Relaxed point defects in CuIn3Se5 (P1)

Each is one defect in a periodic cell, named by the atoms that it adds and removes. Nearby atoms may have rearranged, and its site needn't be the most stable one. Unless it was free, the lattice is the bulk crystal's, which may come from another functional.

One Cu vacancy (Cu6In21Se35), relaxed in r2SCAN+rVV10:
62
Lattice="8.6174 6.4766 -0.0352 17.2262 12.896 12.8835 11.466 -6.4116 -6.4567" pbc="T T T"
In 14.419 -3.946 -5.275
Se 18.872 0.664 -4.621
In 11.438 -1.131 -3.857
In 17.203 -1.152 -3.841
Se 15.681 3.173 -3.239
Se 21.43 3.182 -3.244
Cu 14.218 1.264 -2.59
Cu 19.983 1.268 -2.586
Se 10.072 -0.397 -1.802
Se 15.795 -0.386 -1.82
In 23.114 3.932 -1.299
In 11.602 3.962 -1.293
In 17.342 3.957 -1.303
Se 7.094 1.769 -0.693
Se 12.819 1.773 -0.715
Se 18.564 1.773 -0.719
Se 15.639 4.751 0.542
Se 21.372 4.77 0.526
Se 9.898 4.742 0.559
In 8.635 2.548 1.242
In 14.384 2.545 1.192
In 20.155 2.541 1.167
Se 18.868 7.102 1.804
Se 24.61 7.119 1.814
Se 13.157 7.131 1.906
In 17.166 5.34 2.629
In 22.912 5.336 2.585
In 11.476 5.364 2.59
Se 15.647 9.54 3.238
Se 21.415 9.61 3.215
Se 27.173 9.616 3.189
Cu 19.946 7.705 3.853
Cu 25.706 7.715 3.858
Se 15.765 6.055 4.605
Se 21.539 6.062 4.638
Se 27.296 6.07 4.634
Se 10.084 6.023 4.66
In 17.315 10.39 5.088
In 23.132 10.41 5.11
In 28.812 10.413 5.128
Se 12.904 8.216 5.67
Se 18.545 8.213 5.73
Se 24.292 8.196 5.731
Se 30.026 8.235 5.721
Se 15.646 11.184 6.993
Se 21.392 11.187 6.966
Se 27.099 11.208 6.979
Se 32.85 11.209 6.988
In 14.368 8.962 7.593
In 20.139 8.982 7.605
In 25.875 8.974 7.615
Se 18.91 13.532 8.261
Se 24.617 13.569 8.278
Se 30.353 13.557 8.252
In 17.193 11.765 9.029
In 22.918 11.783 9.024
Se 21.437 16.052 9.668
Se 27.182 16.058 9.653
Cu 19.98 14.135 10.317
Cu 25.715 14.156 10.319
Se 21.573 12.496 11.1
In 23.094 16.839 11.594
